Relaxed structures: F-43m GaSb(100) on Fd-3m Ge(100)

4 cells of GaSb(100) on 5 of Ge(100), with [011] along [01-3]; the film is strained by +3.5% and +3.5% in the plane and −3.2% along its normal. The learned potential PET-MAD placed the film on the substrate, for up to three pairs of terminations. DFT then relaxed up to 6 Å on each side of the interface, with the rest of the substrate held and the rest of the film rigid, and the same atoms of each slab alone.

The interface (32 Ga, 80 Ge, 10 H and 32 Sb atoms), relaxed in r2SCAN+rVV10:
154
Lattice="4.0008 8.0016 0 -8.0016 4.0008 0 0 0 60.48" pbc="T T F"
H -2.807 2.016 7.512
H -1.188 2.007 7.517
H -6.807 6.016 7.512
H -5.189 6.008 7.517
H -2.807 6.016 7.512
H -1.188 6.008 7.517
H 1.194 6.016 7.512
H 2.812 6.008 7.517
H -2.807 10.017 7.512
H -1.188 10.009 7.517
Ge -3.996 2.009 8.456
Ge 0.005 2.009 8.456
Ge -3.996 6.01 8.456
Ge 0.005 6.01 8.456
Ge -3.996 10.011 8.456
Ge 0.003 0.008 9.834
Ge -3.997 4.009 9.834
Ge 0.003 4.009 9.834
Ge -3.997 8.01 9.834
Ge 0.003 8.01 9.834
Ge -5.998 4.005 11.243
Ge -1.997 4.005 11.243
Ge 2.004 4.005 11.243
Ge -1.997 8.006 11.243
Ge 2.004 8.006 11.243
Ge -1.999 2.005 12.664
Ge -6 6.005 12.664
Ge -1.999 6.005 12.664
Ge 2.001 6.005 12.664
Ge -2 10.006 12.664
Ge -4.001 2 14.08
Ge 0 2 14.08
Ge -4.001 6.001 14.08
Ge 0 6.001 14.08
Ge -4.001 10.002 14.08
Ge 0 0 15.495
Ge -4.001 4.001 15.495
Ge 0 4.001 15.495
Ge -4.001 8.002 15.495
Ge 0 8.002 15.495
Ge -6.001 4.001 16.909
Ge -2 4.001 16.909
Ge 2 4.001 16.909
Ge -2 8.002 16.909
Ge 2 8.002 16.909
Ge -2 2 18.324
Ge -6.001 6.001 18.324
Ge -2 6.001 18.324
Ge 2 6.001 18.324
Ge -2 10.002 18.324
Ge -4.001 2 19.738
Ge 0 2 19.738
Ge -4.001 6.001 19.738
Ge 0 6.001 19.738
Ge -4.001 10.002 19.738
Ge 0 0 21.153
Ge -4.001 4.001 21.153
Ge 0 4.001 21.153
Ge -4.001 8.002 21.153
Ge 0 8.002 21.153
Ge -6.001 4.001 22.567
Ge -2 4.001 22.567
Ge 2 4.001 22.567
Ge -2 8.002 22.567
Ge 2 8.002 22.567
Ge -2 2 23.982
Ge -6.001 6.001 23.982
Ge -2 6.001 23.982
Ge 2 6.001 23.982
Ge -2 10.002 23.982
Ge -3.989 2.032 25.436
Ge -0.006 2.087 25.362
Ge -3.983 5.892 25.407
Ge -0.019 6.054 25.426
Ge -4.008 9.919 25.358
Ge 0 0.008 26.578
Ge -4.021 7.88 26.765
Ge -0.059 4.069 26.86
Ge -0.027 8.064 26.874
Ge -3.972 3.961 26.991
Ge 2.122 7.986 28.083
Ge -6.161 4.015 28.156
Ge -6.011 7.934 28.184
Ge -2.092 8.048 28.266
Ge -1.945 4.062 28.531
Ge 2.546 5.965 29.4
Ge -6.709 5.972 29.548
Ge -2.884 10.053 29.495
Ge -1.251 1.847 29.616
Ge -1.593 6.258 29.833
Ga 0.749 6.349 31.01
Ga -5.284 5.087 31.309
Sb -3.37 6.706 31.969
Sb 1.924 8.599 31.955
Sb -1.952 10.624 31.983
Sb 0.049 4.13 32.164
Ga -3.983 11.632 33.442
Ga -1.712 5.458 33.634
Ga -5.865 7.637 33.613
Ga 0.091 9.631 33.56
Sb -6.801 5.521 35.017
Sb -0.821 7.56 35.05
Sb -4.807 9.605 35.038
Sb -2.869 3.566 35.089
Ga -0.832 2.553 36.538
Ga -4.833 4.554 36.538
Ga 1.168 6.554 36.538
Ga -2.833 8.554 36.538
Sb 0.168 4.554 38.016
Sb -3.833 6.554 38.016
Sb 2.168 8.554 38.016
Sb -1.832 10.555 38.016
Ga -1.832 5.554 39.494
Ga -5.833 7.554 39.494
Ga 0.168 9.555 39.494
Ga -3.833 11.555 39.494
Sb -2.833 3.553 40.972
Sb -6.833 5.554 40.972
Sb -0.832 7.554 40.972
Sb -4.833 9.555 40.972
Ga -0.832 2.553 42.45
Ga -4.833 4.554 42.45
Ga 1.168 6.554 42.45
Ga -2.833 8.554 42.45
Sb 0.168 4.554 43.928
Sb -3.833 6.554 43.928
Sb 2.168 8.554 43.928
Sb -1.832 10.555 43.928
Ga -1.832 5.554 45.406
Ga -5.833 7.554 45.406
Ga 0.168 9.555 45.406
Ga -3.833 11.555 45.406
Sb -2.833 3.553 46.884
Sb -6.833 5.554 46.884
Sb -0.832 7.554 46.884
Sb -4.833 9.555 46.884
Ga -0.832 2.553 48.362
Ga -4.833 4.554 48.362
Ga 1.168 6.554 48.362
Ga -2.833 8.554 48.362
Sb 0.165 4.553 49.828
Sb -3.833 6.556 49.829
Sb 2.168 8.557 49.829
Sb -1.836 10.554 49.828
Ga -1.833 5.555 51.354
Ga -5.834 7.554 51.353
Ga 0.167 9.555 51.353
Ga -3.834 11.556 51.354
Sb -3.085 3.68 52.919
Sb -6.596 5.437 52.918
Sb -0.595 7.437 52.918
Sb -5.085 9.681 52.919
Ga -0.843 2.553 52.982
Ga -2.843 8.554 52.982

The strained slab of F-43m GaSb(100) alone (32 Ga and 32 Sb atoms), relaxed in r2SCAN+rVV10:
64
Lattice="4.0008 8.0016 0 -8.0016 4.0008 0 0 0 34.56" pbc="T T F"
Ga -4.856 4.537 6.691
Ga 1.145 6.537 6.692
Sb 0.014 4.277 6.773
Sb -3.727 6.797 6.773
Sb 2.275 8.797 6.774
Sb -1.986 10.278 6.772
Ga -1.857 5.536 8.374
Ga -5.858 7.536 8.374
Ga 0.143 9.536 8.374
Ga -3.857 11.537 8.374
Sb -2.857 3.535 9.889
Sb -6.859 5.536 9.89
Sb -0.858 7.536 9.89
Sb -4.857 9.536 9.89
Ga -0.858 2.534 11.368
Ga -4.858 4.535 11.368
Ga 1.143 6.535 11.368
Ga -2.858 8.535 11.368
Sb 0.143 4.535 12.846
Sb -3.858 6.535 12.846
Sb 2.143 8.535 12.846
Sb -1.858 10.536 12.846
Ga -1.858 5.535 14.324
Ga -5.859 7.535 14.324
Ga 0.143 9.536 14.324
Ga -3.858 11.536 14.324
Sb -2.858 3.534 15.802
Sb -6.859 5.535 15.802
Sb -0.858 7.535 15.802
Sb -4.858 9.536 15.802
Ga -0.858 2.534 17.28
Ga -4.858 4.535 17.28
Ga 1.143 6.535 17.28
Ga -2.858 8.535 17.28
Sb 0.143 4.535 18.758
Sb -3.858 6.535 18.758
Sb 2.143 8.535 18.758
Sb -1.858 10.536 18.758
Ga -1.858 5.535 20.236
Ga -5.859 7.535 20.236
Ga 0.143 9.536 20.236
Ga -3.858 11.536 20.236
Sb -2.858 3.534 21.714
Sb -6.859 5.535 21.714
Sb -0.858 7.535 21.714
Sb -4.858 9.536 21.714
Ga -0.858 2.534 23.192
Ga -4.858 4.535 23.192
Ga 1.143 6.535 23.192
Ga -2.858 8.535 23.192
Sb 0.139 4.534 24.659
Sb -3.859 6.537 24.66
Sb 2.143 8.538 24.66
Sb -1.861 10.535 24.659
Ga -1.859 5.536 26.184
Ga -5.86 7.535 26.183
Ga 0.142 9.536 26.183
Ga -3.859 11.537 26.184
Sb -3.11 3.661 27.749
Sb -6.621 5.418 27.748
Sb -0.62 7.418 27.748
Sb -5.111 9.662 27.749
Ga -0.868 2.534 27.812
Ga -2.869 8.535 27.812

The interface (32 Ga, 80 Ge, 10 H and 32 Sb atoms), relaxed in r2SCAN+rVV10:
154
Lattice="4.0008 8.0016 0 -8.0016 4.0008 0 0 0 60.48" pbc="T T F"
H -2.807 2.016 6.657
H -1.188 2.007 6.662
H -6.807 6.016 6.657
H -5.189 6.008 6.662
H -2.807 6.016 6.657
H -1.188 6.008 6.662
H 1.194 6.016 6.657
H 2.812 6.008 6.662
H -2.807 10.017 6.657
H -1.188 10.009 6.662
Ge -3.996 2.009 7.601
Ge 0.005 2.009 7.601
Ge -3.996 6.01 7.601
Ge 0.005 6.01 7.601
Ge -3.996 10.011 7.601
Ge 0.003 0.008 8.979
Ge -3.997 4.009 8.979
Ge 0.003 4.009 8.979
Ge -3.997 8.01 8.979
Ge 0.003 8.01 8.979
Ge -5.998 4.005 10.388
Ge -1.997 4.005 10.388
Ge 2.004 4.005 10.388
Ge -1.997 8.006 10.388
Ge 2.004 8.006 10.388
Ge -1.999 2.005 11.809
Ge -6 6.005 11.809
Ge -1.999 6.005 11.809
Ge 2.001 6.005 11.809
Ge -2 10.006 11.809
Ge -4.001 2 13.226
Ge 0 2 13.226
Ge -4.001 6.001 13.226
Ge 0 6.001 13.226
Ge -4.001 10.002 13.226
Ge 0 0 14.64
Ge -4.001 4.001 14.64
Ge 0 4.001 14.64
Ge -4.001 8.002 14.64
Ge 0 8.002 14.64
Ge -6.001 4.001 16.055
Ge -2 4.001 16.055
Ge 2 4.001 16.055
Ge -2 8.002 16.055
Ge 2 8.002 16.055
Ge -2 2 17.469
Ge -6.001 6.001 17.469
Ge -2 6.001 17.469
Ge 2 6.001 17.469
Ge -2 10.002 17.469
Ge -4.001 2 18.884
Ge 0 2 18.884
Ge -4.001 6.001 18.884
Ge 0 6.001 18.884
Ge -4.001 10.002 18.884
Ge 0 0 20.298
Ge -4.001 4.001 20.298
Ge 0 4.001 20.298
Ge -4.001 8.002 20.298
Ge 0 8.002 20.298
Ge -6.001 4.001 21.713
Ge -2 4.001 21.713
Ge 2 4.001 21.713
Ge -2 8.002 21.713
Ge 2 8.002 21.713
Ge -2 2 23.127
Ge -6.001 6.001 23.127
Ge -2 6.001 23.127
Ge 2 6.001 23.127
Ge -2 10.002 23.127
Ge -3.994 2.05 24.49
Ge -0.009 5.938 24.52
Ge 0.015 1.899 24.557
Ge -4.016 6.073 24.568
Ge -3.996 10.032 24.576
Ge -0.024 8.013 25.78
Ge 0.014 3.889 25.921
Ge -4.03 4.042 25.923
Ge -3.998 8.085 26.04
Ge -4.004 11.963 26.125
Ge -2.004 3.965 27.296
Ge -1.885 8.134 27.327
Ge 1.94 4.12 27.435
Ge 1.82 7.96 27.358
Ge -5.909 3.955 27.528
Ge -1.414 6.009 28.477
Ge -2.763 1.99 28.614
Ge -5.606 6.124 28.748
Ge 1.142 6.053 28.822
Ge -1.286 9.998 29.036
Sb -3.355 6.218 30.238
Ga -7.014 5.841 30.678
Sb -1.531 1.323 30.828
Ga -2.335 8.609 30.997
Ga -4.514 3.853 31.073
Ga 1.686 6.668 31.192
Sb -0.479 7.337 32.642
Sb -4.334 9.483 32.617
Sb -2.552 3.159 32.78
Sb -5.997 5.242 32.962
Ga -1.35 5.277 34.165
Ga -5.276 7.469 34.227
Ga -3.369 11.357 34.244
Ga 0.57 9.178 34.284
Sb 0.639 4.307 35.722
Sb -3.361 6.307 35.722
Sb 2.64 8.308 35.722
Sb -1.361 10.308 35.722
Ga -0.361 2.307 37.2
Ga -4.362 4.307 37.2
Ga 1.64 6.307 37.2
Ga -2.361 8.308 37.2
Sb -2.361 3.307 38.678
Sb -6.362 5.307 38.678
Sb -0.361 7.308 38.678
Sb -4.362 9.308 38.678
Ga -1.361 5.307 40.156
Ga -5.362 7.308 40.156
Ga 0.639 9.308 40.156
Ga -3.361 11.308 40.156
Sb 0.639 4.307 41.634
Sb -3.361 6.307 41.634
Sb 2.64 8.308 41.634
Sb -1.361 10.308 41.634
Ga -0.361 2.307 43.112
Ga -4.362 4.307 43.112
Ga 1.64 6.307 43.112
Ga -2.361 8.308 43.112
Sb -2.361 3.307 44.59
Sb -6.362 5.307 44.59
Sb -0.361 7.308 44.59
Sb -4.362 9.308 44.59
Ga -1.361 5.307 46.068
Ga -5.362 7.308 46.068
Ga 0.639 9.308 46.068
Ga -3.361 11.308 46.068
Sb 0.639 4.307 47.546
Sb -3.361 6.307 47.546
Sb 2.64 8.308 47.546
Sb -1.361 10.308 47.546
Ga -0.37 2.287 49.028
Ga -4.352 4.325 49.026
Ga 1.649 6.326 49.026
Ga -2.371 8.288 49.028
Sb -2.358 3.315 50.528
Sb -6.357 5.315 50.526
Sb -0.356 7.315 50.526
Sb -4.358 9.316 50.528
Ga -0.816 5.044 51.872
Ga -5.895 7.583 51.87
Ga 0.106 9.583 51.87
Ga -2.816 11.045 51.872
Sb 0.626 4.276 53.83
Sb -1.374 10.277 53.83

The strained slab of F-43m GaSb(100) alone (32 Ga and 32 Sb atoms), relaxed in r2SCAN+rVV10:
64
Lattice="4.0008 8.0016 0 -8.0016 4.0008 0 0 0 38.4" pbc="T T F"
Sb -4.059 6.681 7.23
Ga 1.624 4.159 8.005
Ga 2.026 6.756 8.117
Sb -0.259 2.106 8.443
Ga -4.116 4.778 8.956
Ga -2.621 7.806 9.113
Sb -0.201 7.184 10.015
Sb -2.264 3.267 10.214
Sb -4.447 9.392 10.172
Sb -6.361 5.204 10.362
Ga 0.598 9.196 11.631
Ga -1.294 5.353 11.667
Ga -5.316 7.336 11.7
Ga -3.386 11.197 11.781
Sb 0.656 4.276 13.185
Sb -3.345 6.276 13.185
Sb 2.656 8.277 13.185
Sb -1.345 10.277 13.185
Ga -0.344 2.275 14.664
Ga -4.345 4.276 14.664
Ga 1.656 6.276 14.664
Ga -2.345 8.277 14.664
Sb -2.345 3.276 16.142
Sb -6.346 5.276 16.142
Sb -0.344 7.276 16.142
Sb -4.345 9.277 16.142
Ga -1.345 5.276 17.619
Ga -5.346 7.276 17.619
Ga 0.656 9.277 17.619
Ga -3.345 11.277 17.619
Sb 0.656 4.276 19.097
Sb -3.345 6.276 19.097
Sb 2.656 8.277 19.097
Sb -1.345 10.277 19.097
Ga -0.344 2.275 20.575
Ga -4.345 4.276 20.575
Ga 1.656 6.276 20.575
Ga -2.345 8.277 20.575
Sb -2.345 3.276 22.053
Sb -6.346 5.276 22.053
Sb -0.344 7.276 22.053
Sb -4.345 9.277 22.053
Ga -1.345 5.276 23.531
Ga -5.346 7.276 23.531
Ga 0.656 9.277 23.531
Ga -3.345 11.277 23.531
Sb 0.656 4.276 25.009
Sb -3.345 6.276 25.009
Sb 2.656 8.277 25.009
Sb -1.345 10.277 25.009
Ga -0.354 2.256 26.492
Ga -4.336 4.294 26.49
Ga 1.665 6.295 26.49
Ga -2.354 8.257 26.492
Sb -2.342 3.284 27.992
Sb -6.341 5.284 27.99
Sb -0.34 7.284 27.99
Sb -4.342 9.285 27.992
Ga -0.8 5.013 29.335
Ga -5.879 7.551 29.333
Ga 0.122 9.552 29.333
Ga -2.8 11.014 29.335
Sb 0.643 4.244 31.294
Sb -1.358 10.246 31.294
